Relaxed structures: F-43m ZnS(110) on P4/nmm TmOI(001)

3 cells of ZnS(110) on 4 of TmOI(001), with [001] along [110]; the film is strained by +1.5% and −4.3% in the plane and +0.6% along its normal. The learned potential PET-MAD placed the film on the substrate, for up to three pairs of terminations. DFT then relaxed up to 6 Å on each side of the interface, with the rest of the substrate held and the rest of the film rigid, and the same atoms of each slab alone.

The interface (16 I, 16 O, 30 S, 16 Tm and 30 Zn atoms), relaxed in r2SCAN+rVV10:
108
Lattice="3.8527 3.8527 0 -7.7054 7.7054 0 0 0 50.4" pbc="T T F"
I -1.927 3.851 7.121
I 1.925 3.851 7.121
I -5.78 7.704 7.121
I -1.927 7.704 7.121
Tm 0.001 1.924 9.042
Tm -3.852 5.777 9.042
Tm 0.001 5.777 9.042
Tm -3.852 9.63 9.042
O -3.851 3.851 10.157
O 0.001 3.851 10.157
O -1.926 5.777 10.157
O 1.927 5.778 10.157
O -7.704 7.704 10.157
O -3.851 7.704 10.157
O -5.778 9.63 10.157
O -1.926 9.63 10.157
Tm -1.926 3.853 11.269
Tm 1.926 3.853 11.269
Tm -5.779 7.705 11.269
Tm -1.926 7.705 11.269
I 0 1.926 13.161
I -3.853 5.779 13.161
I 0 5.779 13.161
I -3.853 9.632 13.161
I -1.926 3.853 16.398
I 1.926 3.853 16.398
I -5.779 7.705 16.398
I -1.926 7.705 16.398
Tm -0.002 1.928 18.297
Tm -3.851 5.777 18.295
Tm 0.002 5.781 18.298
Tm -3.851 9.634 18.289
O 1.928 1.929 19.345
O -5.779 5.779 19.35
O -3.851 7.707 19.343
O 0 0.001 19.352
O -1.927 1.928 19.362
O -3.851 3.852 19.36
O 0 3.855 19.357
O -1.924 5.779 19.355
Tm 1.928 3.849 20.412
Tm -1.924 3.856 20.418
Tm -5.775 7.708 20.406
Tm -1.93 7.707 20.409
I 0.019 1.923 22.305
I -3.854 5.799 22.297
I -0.005 5.779 22.33
I -3.861 9.619 22.292
S 2.163 5.539 25.788
S -6.797 6.849 25.797
S -0.406 8.097 25.788
Zn 2.655 3.446 26.365
Zn 0.06 5.997 26.357
Zn -2.498 8.594 26.364
Zn -3.412 5.101 27.748
Zn -0.837 2.529 27.751
Zn -5.966 7.68 27.77
S 1.457 2.263 27.869
S -1.123 4.817 27.871
S -3.678 7.395 27.869
S 2.113 5.486 29.733
S -0.454 8.053 29.733
S -3.024 10.621 29.737
Zn 2.393 3.199 29.782
Zn -0.177 5.763 29.777
Zn -2.741 8.332 29.781
S 1.456 2.259 31.663
Zn -0.827 2.545 31.663
S -1.113 4.827 31.663
Zn -3.395 5.114 31.663
S -3.681 7.396 31.663
Zn -5.964 7.682 31.663
Zn 2.384 3.187 33.573
S 2.098 5.47 33.573
Zn -0.185 5.756 33.573
S -0.47 8.038 33.573
Zn -2.753 8.324 33.573
S -3.039 10.607 33.573
S 1.456 2.259 35.483
Zn -0.827 2.545 35.483
S -1.113 4.827 35.483
Zn -3.395 5.114 35.483
S -3.681 7.396 35.483
Zn -5.964 7.682 35.483
Zn 2.384 3.187 37.392
S 2.098 5.47 37.393
Zn -0.185 5.756 37.392
S -0.47 8.038 37.393
Zn -2.753 8.324 37.392
S -3.039 10.607 37.393
S 1.473 2.272 39.325
Zn -0.815 2.553 39.268
S -1.095 4.841 39.325
Zn -3.384 5.121 39.268
S -3.664 7.409 39.325
Zn -5.952 7.69 39.268
S 2.098 5.466 41.177
S -0.471 8.034 41.177
S -3.039 10.603 41.177
Zn 2.377 3.177 41.304
Zn -0.191 5.746 41.304
Zn -2.76 8.314 41.304
Zn -0.555 2.813 42.659
Zn -3.123 5.382 42.659
Zn -5.692 7.95 42.659
S 1.529 2.327 43.262
S -1.04 4.896 43.262
S -3.608 7.464 43.262

The strained slab of F-43m ZnS(110) alone (30 S and 30 Zn atoms), relaxed in r2SCAN+rVV10:
60
Lattice="3.8527 3.8527 0 -7.7054 7.7054 0 0 0 30.72" pbc="T T F"
S -1.679 1.691 6.626
S -4.248 4.259 6.625
S -6.817 6.827 6.625
Zn 2.659 3.463 7.228
Zn 0.09 6.03 7.228
Zn -2.478 8.599 7.23
Zn -0.831 2.54 8.584
Zn -3.4 5.109 8.584
Zn -5.968 7.676 8.584
S 1.458 2.259 8.711
S -1.111 4.829 8.711
S -3.679 7.396 8.712
Zn 2.397 3.2 10.619
S 2.117 5.488 10.564
Zn -0.171 5.768 10.619
S -0.452 8.056 10.565
Zn -2.74 8.337 10.619
S -3.02 10.625 10.565
S 1.456 2.261 12.496
Zn -0.827 2.547 12.496
S -1.113 4.83 12.496
Zn -3.396 5.116 12.496
S -3.681 7.398 12.496
Zn -5.964 7.684 12.496
Zn 2.384 3.19 14.406
S 2.098 5.472 14.406
Zn -0.185 5.758 14.406
S -0.471 8.04 14.406
Zn -2.753 8.326 14.406
S -3.039 10.609 14.406
S 1.456 2.261 16.316
Zn -0.827 2.547 16.316
S -1.113 4.83 16.316
Zn -3.396 5.116 16.316
S -3.681 7.398 16.316
Zn -5.964 7.684 16.316
Zn 2.384 3.19 18.226
S 2.098 5.472 18.226
Zn -0.185 5.758 18.226
S -0.471 8.04 18.226
Zn -2.753 8.326 18.226
S -3.039 10.609 18.226
Zn -0.816 2.555 20.102
Zn -3.384 5.124 20.102
Zn -5.953 7.692 20.102
S 1.473 2.275 20.159
S -1.095 4.843 20.159
S -3.664 7.412 20.159
S 2.098 5.468 22.011
S -0.471 8.037 22.011
S -3.039 10.605 22.011
Zn 2.377 3.179 22.138
Zn -0.191 5.748 22.138
Zn -2.76 8.316 22.138
Zn -0.555 2.815 23.492
Zn -3.124 5.384 23.492
Zn -5.692 7.952 23.492
S 1.529 2.329 24.095
S -1.04 4.898 24.095
S -3.608 7.466 24.095
